Relaxed surfaces of MgVO2 (P2/m)

Miller indices refer to the conventional cell with roughly a = 5.2 Å, b = 3.0 Å, c = 12.6 Å, beta = 97.9°. A slab's termination, or an adsorbate's site, needn't be the most stable one. Unless it was free, the lattice is the bulk crystal's, which may come from another functional.

A (20-1) slab (50 Mg, 100 O and 50 V atoms), relaxed in r2SCAN:
200
Lattice="5.8978 0 0 0 24.9922 0 0 0 27.5225" pbc="T T F"
V 4.39 12.134 7.422
Mg 3.036 24.737 7.359
O 5.84 3.426 7.717
O 1.513 15.939 7.738
O 2.845 3.458 7.784
O 4.455 15.932 7.768
Mg 2.926 7.336 7.929
Mg 5.877 7.342 7.93
Mg 1.502 19.885 7.928
Mg 4.456 19.889 7.931
O 5.831 11.147 8.137
O 1.606 23.654 8.143
V 4.311 2.393 8.235
O 2.97 11.143 8.154
V 1.358 2.417 8.335
V 2.99 14.941 8.326
V 0.064 14.951 8.349
O 4.442 23.685 8.26
O 1.449 6.183 8.646
O 4.402 6.188 8.638
O 0.026 18.707 8.631
O 2.974 18.707 8.636
V 1.441 9.83 8.696
V 0.065 22.407 8.728
V 4.396 9.771 8.77
V 3.008 22.296 8.813
O 4.439 13.519 9.022
O 2.903 1.07 9.102
O 5.793 1.158 9.11
Mg 2.93 4.834 9.226
Mg 5.861 4.824 9.193
O 1.488 13.656 9.161
Mg 1.493 17.371 9.199
Mg 4.439 17.371 9.201
O 2.925 8.503 9.672
O 5.877 8.509 9.677
O 1.505 21.01 9.684
O 4.49 21.002 9.693
Mg 0.044 12.259 9.817
Mg 2.898 12.269 9.827
V 1.364 24.801 9.799
V 4.438 24.822 9.85
O 1.469 3.494 10.139
O 4.438 3.568 10.123
O 2.91 16.063 10.105
O 5.864 16.086 10.097
Mg 1.462 7.211 10.436
Mg 4.414 7.201 10.439
Mg 0.021 19.72 10.437
Mg 2.97 19.713 10.441
O 1.507 10.987 10.583
O 4.463 10.991 10.596
O 2.942 23.532 10.668
O 5.868 23.489 10.669
V 0.001 2.193 10.919
V 3.033 2.206 10.923
V 4.357 14.737 10.883
V 1.381 14.755 10.908
O 2.932 5.926 11.179
O 5.888 5.931 11.184
O 1.487 18.437 11.185
O 4.434 18.436 11.187
V 3.027 9.663 11.449
V 0.08 9.665 11.455
V 1.428 22.137 11.459
V 4.367 22.134 11.455
O 2.882 13.381 11.615
O 5.823 13.368 11.617
O 4.452 0.827 11.732
O 1.488 0.861 11.707
Mg 1.452 4.66 11.905
Mg 4.403 4.666 11.903
Mg 0.015 17.172 11.911
Mg 2.963 17.166 11.91
O 1.501 8.27 12.234
O 4.448 8.268 12.234
O 2.936 20.779 12.259
O 5.886 20.783 12.261
V 1.385 12.064 12.438
V 4.324 12.063 12.437
Mg 0.013 24.572 12.482
Mg 2.944 24.582 12.467
O 2.894 3.406 12.7
O 5.844 3.405 12.69
O 1.523 15.9 12.707
O 4.472 15.885 12.681
Mg 2.935 7 13.003
Mg 5.887 6.999 13.001
Mg 1.488 19.509 13.013
Mg 4.437 19.511 13.015
O 1.526 23.325 13.242
O 4.474 23.321 13.243
O 2.874 10.77 13.292
O 5.822 10.779 13.286
V 1.378 2.058 13.484
V 4.337 2.063 13.487
V 0.096 14.496 13.454
V 3.045 14.497 13.457
O 1.453 5.733 13.762
O 4.403 5.733 13.762
O 0.016 18.229 13.762
O 2.971 18.229 13.762
V 1.378 9.409 14.039
V 4.337 9.404 14.036
V 0.096 21.963 14.069
V 3.045 21.962 14.066
O 2.874 0.697 14.231
O 5.823 0.688 14.237
O 1.526 13.133 14.281
O 4.474 13.138 14.28
Mg 2.935 4.467 14.52
Mg 5.887 4.468 14.522
Mg 4.437 16.948 14.508
Mg 1.488 16.95 14.51
O 2.894 8.06 14.823
O 5.844 8.062 14.833
O 1.523 20.559 14.816
O 4.472 20.574 14.842
Mg 0.013 11.887 15.041
Mg 2.944 11.877 15.056
V 1.385 24.395 15.085
V 4.324 24.396 15.086
O 1.501 3.197 15.29
O 4.448 3.198 15.289
O 2.936 15.68 15.264
O 5.886 15.676 15.262
Mg 1.452 6.806 15.618
Mg 4.403 6.8 15.62
Mg 0.015 19.287 15.612
Mg 2.963 19.293 15.614
O 1.488 10.606 15.816
O 4.452 10.639 15.791
O 2.882 23.078 15.908
O 5.823 23.091 15.907
V 0.08 1.802 16.068
V 3.027 1.803 16.074
V 1.428 14.322 16.064
V 4.367 14.325 16.068
O 2.932 5.541 16.344
O 5.888 5.536 16.339
O 1.487 18.022 16.338
O 4.434 18.023 16.337
V 0.001 9.274 16.604
V 3.033 9.261 16.6
V 1.381 21.704 16.616
V 4.357 21.721 16.64
O 1.507 0.48 16.941
O 4.463 0.475 16.927
O 2.942 12.926 16.855
O 5.868 12.97 16.854
Mg 1.462 4.256 17.087
Mg 4.414 4.266 17.084
Mg 0.021 16.739 17.086
Mg 2.97 16.746 17.082
O 4.438 7.899 17.4
O 1.469 7.972 17.384
O 2.91 20.396 17.418
O 5.864 20.373 17.426
V 4.438 11.637 17.674
V 1.364 11.657 17.724
Mg 0.044 24.2 17.706
Mg 2.898 24.19 17.696
O 5.877 2.957 17.846
O 1.505 15.449 17.839
O 4.49 15.457 17.831
O 2.925 2.964 17.851
Mg 2.93 6.633 18.297
Mg 5.861 6.643 18.33
Mg 1.492 19.088 18.324
Mg 4.439 19.088 18.322
O 5.793 10.309 18.413
O 2.903 10.396 18.421
O 1.488 22.803 18.362
O 4.439 22.94 18.502
V 3.008 14.163 18.71
V 1.441 1.636 18.827
V 4.396 1.696 18.753
V 0.065 14.052 18.795
O 1.449 5.284 18.877
O 4.402 5.279 18.885
O 0.026 17.752 18.892
O 2.974 17.752 18.888
V 1.358 9.05 19.188
V 0.064 21.508 19.174
V 2.99 21.517 19.197
V 4.312 9.073 19.288
O 4.442 12.774 19.263
O 2.971 0.324 19.369
O 5.831 0.32 19.387
O 1.606 12.805 19.38
Mg 2.926 4.131 19.594
Mg 5.877 4.124 19.594
Mg 1.502 16.574 19.595
Mg 4.456 16.57 19.592
O 2.845 8.009 19.739
O 5.84 8.04 19.806
O 1.513 20.52 19.785
O 4.454 20.527 19.755
V 4.39 24.325 20.101
Mg 3.036 11.721 20.165

A (113) slab (50 Mg, 100 O and 50 V atoms), relaxed in r2SCAN with the first 40 atoms held:
200
Lattice="11.9583 0 0 2.963 15.0747 0 0 0 23.2216" pbc="T T F"
O 5.945 2.907 11.55
O 11.924 2.907 11.55
V 1.437 4.459 11.52
V 7.416 4.459 11.52
O 2.96 6.021 11.521
O 8.939 6.021 11.521
Mg 1.459 1.449 11.618
V 4.402 1.403 11.55
Mg 7.438 1.449 11.618
V 10.381 1.403 11.55
O 5.973 6.055 11.582
O 11.952 6.055 11.582
Mg 4.451 7.495 11.588
Mg 7.44 7.502 11.593
Mg 10.43 7.495 11.588
Mg 13.419 7.502 11.593
O 2.936 8.983 11.612
O 5.93 8.987 11.618
O 8.916 8.983 11.612
O 11.91 8.987 11.618
Mg 4.42 10.471 11.642
Mg 7.401 10.471 11.637
Mg 10.399 10.471 11.642
Mg 13.381 10.471 11.637
V 4.364 13.434 11.599
V 10.343 13.434 11.599
O 5.845 14.997 11.584
O 11.824 14.997 11.584
O 2.974 15.061 11.613
O 8.953 15.061 11.613
O 2.947 2.952 11.68
O 8.926 2.952 11.68
V 4.507 4.5 11.665
V 10.486 4.5 11.665
O 2.883 11.914 11.659
O 8.862 11.914 11.659
O 5.92 11.951 11.702
O 11.899 11.951 11.702
V 7.435 13.555 11.69
V 13.414 13.555 11.69
O 3.096 0.03 7.29
O 9.075 0.03 7.29
V 4.543 1.627 7.332
V 10.522 1.627 7.332
O 3.06 3.187 7.338
O 6.045 3.158 7.257
O 9.039 3.187 7.338
O 12.024 3.158 7.257
O 2.977 12.141 7.331
O 8.957 12.141 7.331
O 0.061 0.072 7.441
O 6.04 0.072 7.441
Mg 1.527 4.62 7.364
Mg 4.519 4.635 7.376
Mg 7.506 4.62 7.364
Mg 10.499 4.635 7.376
O 3.002 6.106 7.355
O 5.99 6.102 7.357
O 8.981 6.106 7.355
O 11.969 6.102 7.357
Mg 1.498 7.592 7.428
Mg 4.484 7.602 7.424
Mg 7.477 7.592 7.428
Mg 10.463 7.602 7.424
O 5.976 9.037 7.438
O 11.955 9.037 7.438
O 3.012 9.059 7.449
O 8.991 9.059 7.449
V 7.48 10.608 7.439
V 13.46 10.608 7.439
O 6.076 12.183 7.389
O 12.055 12.183 7.389
V 4.546 13.627 7.364
Mg 7.543 13.65 7.406
V 10.525 13.627 7.364
Mg 13.522 13.65 7.406
V 1.641 1.62 7.481
V 7.621 1.62 7.481
V 4.559 10.689 7.499
V 10.538 10.689 7.499
O 4.483 1.461 9.42
O 10.462 1.461 9.42
V 5.957 3.017 9.382
V 11.936 3.017 9.382
O 1.5 4.573 9.412
O 7.479 4.573 9.412
V 5.913 15.028 9.411
V 11.892 15.028 9.411
Mg 0.005 0.004 9.486
Mg 5.985 0.004 9.486
V 3.049 3.059 9.54
V 9.028 3.059 9.54
O 4.515 4.608 9.468
O 10.494 4.608 9.468
Mg 2.991 6.054 9.463
Mg 5.98 6.061 9.469
Mg 8.97 6.054 9.463
Mg 11.959 6.061 9.469
O 1.481 7.53 9.508
O 4.473 7.537 9.511
O 7.46 7.53 9.508
O 10.452 7.537 9.511
Mg 2.967 9.015 9.512
Mg 5.95 9.017 9.514
Mg 8.946 9.015 9.512
Mg 11.929 9.017 9.514
O 7.407 10.468 9.546
O 13.387 10.468 9.546
V 2.909 11.988 9.465
V 8.888 11.988 9.465
O 4.388 13.545 9.455
O 10.367 13.545 9.455
O 7.5 13.616 9.509
O 13.479 13.616 9.509
O 1.49 1.507 9.559
O 7.469 1.507 9.559
O 4.465 10.508 9.578
O 10.444 10.508 9.578
V 5.983 12.114 9.577
V 11.962 12.114 9.577
O 1.466 1.429 13.736
O 4.348 1.366 13.699
O 7.446 1.429 13.736
O 10.327 1.366 13.699
Mg 2.916 2.899 13.735
V 5.857 2.854 13.681
Mg 8.895 2.899 13.735
V 11.837 2.854 13.681
O 1.42 4.363 13.683
O 7.399 4.363 13.683
V 2.887 5.909 13.654
V 8.866 5.909 13.654
O 4.414 7.466 13.658
O 7.423 7.502 13.7
O 10.393 7.466 13.658
O 13.402 7.502 13.7
Mg 2.912 8.961 13.717
Mg 5.899 8.952 13.724
Mg 8.891 8.961 13.717
Mg 11.879 8.952 13.724
O 4.395 10.434 13.719
O 7.384 10.438 13.725
O 10.374 10.434 13.719
O 13.363 10.438 13.725
V 5.829 14.87 13.719
V 11.808 14.87 13.719
O 4.403 4.406 13.784
O 10.382 4.406 13.784
V 5.957 5.949 13.805
V 11.936 5.949 13.805
Mg 2.883 11.911 13.762
Mg 5.883 11.912 13.766
Mg 8.862 11.911 13.762
Mg 11.862 11.912 13.766
O 4.344 13.359 13.768
O 7.385 13.396 13.812
O 10.323 13.359 13.768
O 13.364 13.396 13.812
V 8.898 14.992 13.824
V 14.877 14.992 13.824
V 4.292 7.322 15.734
V 10.271 7.322 15.734
V 4.292 1.232 15.774
V 10.271 1.232 15.774
O 5.769 2.79 15.831
O 11.749 2.79 15.831
O 2.902 2.864 15.794
O 8.881 2.864 15.794
V 1.29 4.258 15.751
Mg 4.337 4.331 15.824
V 7.269 4.258 15.751
Mg 10.316 4.331 15.824
O 2.844 5.78 15.826
O 8.824 5.78 15.826
V 7.366 7.354 15.815
V 13.345 7.354 15.815
O 2.88 8.946 15.795
O 5.854 8.914 15.79
O 8.859 8.946 15.795
O 11.833 8.914 15.79
Mg 4.382 10.378 15.807
Mg 7.365 10.38 15.806
Mg 10.361 10.378 15.807
Mg 13.344 10.38 15.806
V 1.392 1.308 15.852
V 7.371 1.308 15.852
O 5.817 5.825 15.949
O 11.796 5.825 15.949
O 2.878 11.872 15.878
O 5.868 11.864 15.871
O 8.857 11.872 15.878
O 11.847 11.864 15.871
Mg 4.349 13.341 15.856
Mg 7.351 13.347 15.862
Mg 10.328 13.341 15.856
Mg 13.33 13.347 15.862
O 5.807 14.769 15.894
O 11.786 14.769 15.894
O 8.832 14.822 15.962
O 14.811 14.822 15.962

A (10-3) slab (40 Mg, 80 O and 40 V atoms, net moment 1.5 μB), relaxed in r2SCAN with the first 60 atoms held:
160
Lattice="5.8978 0 0 2.9489 18.7355 0 0 0 28.3945" pbc="T T F"
O 2.887 7.505 11.819
O 5.836 7.505 11.819
Mg 2.958 16.938 11.802
Mg 5.907 16.938 11.802
V 4.339 9.022 12.133
V 7.287 9.022 12.133
O 4.425 18.39 12.133
O 7.373 18.39 12.133
O 2.887 10.54 12.446
O 5.836 10.54 12.446
Mg 2.958 1.107 12.464
Mg 5.907 1.107 12.464
O 1.517 2.547 12.774
O 4.466 2.547 12.774
V 4.351 12.047 12.845
V 7.3 12.047 12.845
V 3.041 4.088 13.185
V 5.99 4.088 13.185
O 2.919 13.569 13.216
O 5.868 13.569 13.216
O 1.524 5.642 13.527
O 4.473 5.642 13.527
Mg 4.425 14.997 13.525
Mg 7.374 14.997 13.525
Mg 2.958 7.08 13.862
Mg 5.907 7.08 13.862
O 2.959 16.448 13.862
O 5.908 16.448 13.862
O 1.524 8.518 14.197
O 4.473 8.518 14.197
Mg 4.425 17.898 14.198
Mg 7.374 17.898 14.198
O 2.919 0.59 14.507
O 5.868 0.59 14.507
V 3.041 10.071 14.538
V 5.99 10.071 14.538
V 1.402 2.113 14.879
V 4.351 2.113 14.879
O 4.466 11.613 14.949
O 7.415 11.613 14.949
O 2.887 3.62 15.277
O 5.836 3.62 15.277
Mg 2.958 13.053 15.26
Mg 5.907 13.053 15.26
V 1.39 5.137 15.591
V 4.339 5.137 15.591
O 4.425 14.505 15.591
O 7.373 14.505 15.591
O 2.887 6.654 15.904
O 5.836 6.654 15.904
Mg 2.958 15.957 15.922
Mg 5.907 15.957 15.922
O 4.466 17.398 16.232
O 7.415 17.398 16.232
V 1.402 8.161 16.303
V 4.351 8.161 16.303
V 0.092 0.203 16.643
V 3.041 0.203 16.643
O 2.919 9.684 16.674
O 5.868 9.684 16.674
Mg 1.459 7.306 7.267
O 4.497 16.735 7.411
O 7.412 16.73 7.4
O 2.809 8.675 7.707
O 5.968 8.654 7.721
V 3.002 17.904 7.713
V 5.955 17.859 7.713
V 4.379 9.917 7.989
O 1.503 0.675 8.068
O 4.429 0.673 8.068
V 7.329 10.088 8.065
Mg 2.955 2.103 8.402
Mg 5.908 2.103 8.403
O 2.919 11.477 8.388
O 5.842 11.478 8.388
O 1.479 3.514 8.721
O 4.428 3.516 8.698
V 7.309 12.938 8.691
V 4.357 12.959 8.689
Mg 2.971 4.964 8.983
Mg 5.897 4.956 8.987
O 2.87 14.393 9.035
O 5.848 14.395 9.041
O 1.509 6.439 9.225
V 4.352 15.918 9.29
V 7.312 15.915 9.285
O 4.468 6.383 9.367
V 3.073 7.971 9.674
V 5.94 7.96 9.702
O 2.922 17.468 9.75
O 5.875 17.465 9.747
Mg 1.477 0.169 10.095
Mg 4.425 0.169 10.096
O 1.507 9.558 10.06
O 4.464 9.558 10.059
O 2.959 1.598 10.443
O 5.905 1.597 10.44
Mg 2.962 10.986 10.417
Mg 5.894 10.988 10.42
O 4.465 12.425 10.719
O 7.415 12.421 10.707
Mg 1.478 3.059 10.753
Mg 4.426 3.058 10.752
O 2.92 4.491 11.065
O 5.874 4.486 11.068
V 3.031 13.97 11.088
V 5.983 13.968 11.093
V 1.408 6.013 11.396
V 4.355 5.997 11.416
O 4.461 15.499 11.472
O 7.41 15.501 11.47
O 1.519 1.73 17.023
O 4.469 1.728 17.026
Mg 4.425 11.112 17.001
Mg 7.374 11.102 17.014
Mg 2.959 3.164 17.323
Mg 5.915 3.162 17.322
O 2.949 12.573 17.29
O 5.915 12.573 17.291
Mg 4.423 13.991 17.645
Mg 7.372 13.992 17.639
O 1.526 4.626 17.655
O 4.476 4.611 17.654
V 3.055 6.19 17.979
V 5.97 6.187 17.98
O 2.908 15.464 17.961
O 5.856 15.463 17.961
O 1.532 7.682 18.317
V 4.35 16.981 18.33
V 7.298 16.984 18.334
O 4.476 7.716 18.365
O 5.847 18.503 18.726
O 8.793 18.502 18.725
Mg 3.003 9.191 18.838
Mg 5.866 9.201 18.844
O 4.431 10.7 18.986
O 7.381 10.637 19.141
V 1.438 1.266 19.219
V 4.389 1.283 19.192
O 2.929 2.78 19.324
O 5.876 2.778 19.324
Mg 2.977 12.095 19.385
Mg 5.896 12.097 19.387
O 7.397 13.523 19.641
V 1.439 4.235 19.711
V 4.39 4.256 19.713
O 4.446 13.53 19.665
V 2.979 15.006 20.023
V 5.948 15.009 20.025
O 2.945 5.689 20.052
O 5.869 5.699 20.054
Mg 1.494 7.109 20.338
O 4.443 16.509 20.418
O 7.39 16.545 20.433
Mg 4.448 7.298 20.471
O 2.89 8.46 20.718
O 6.005 8.463 20.718
Mg 2.967 17.87 20.733
Mg 5.878 17.872 20.731
Mg 7.396 9.725 21.206
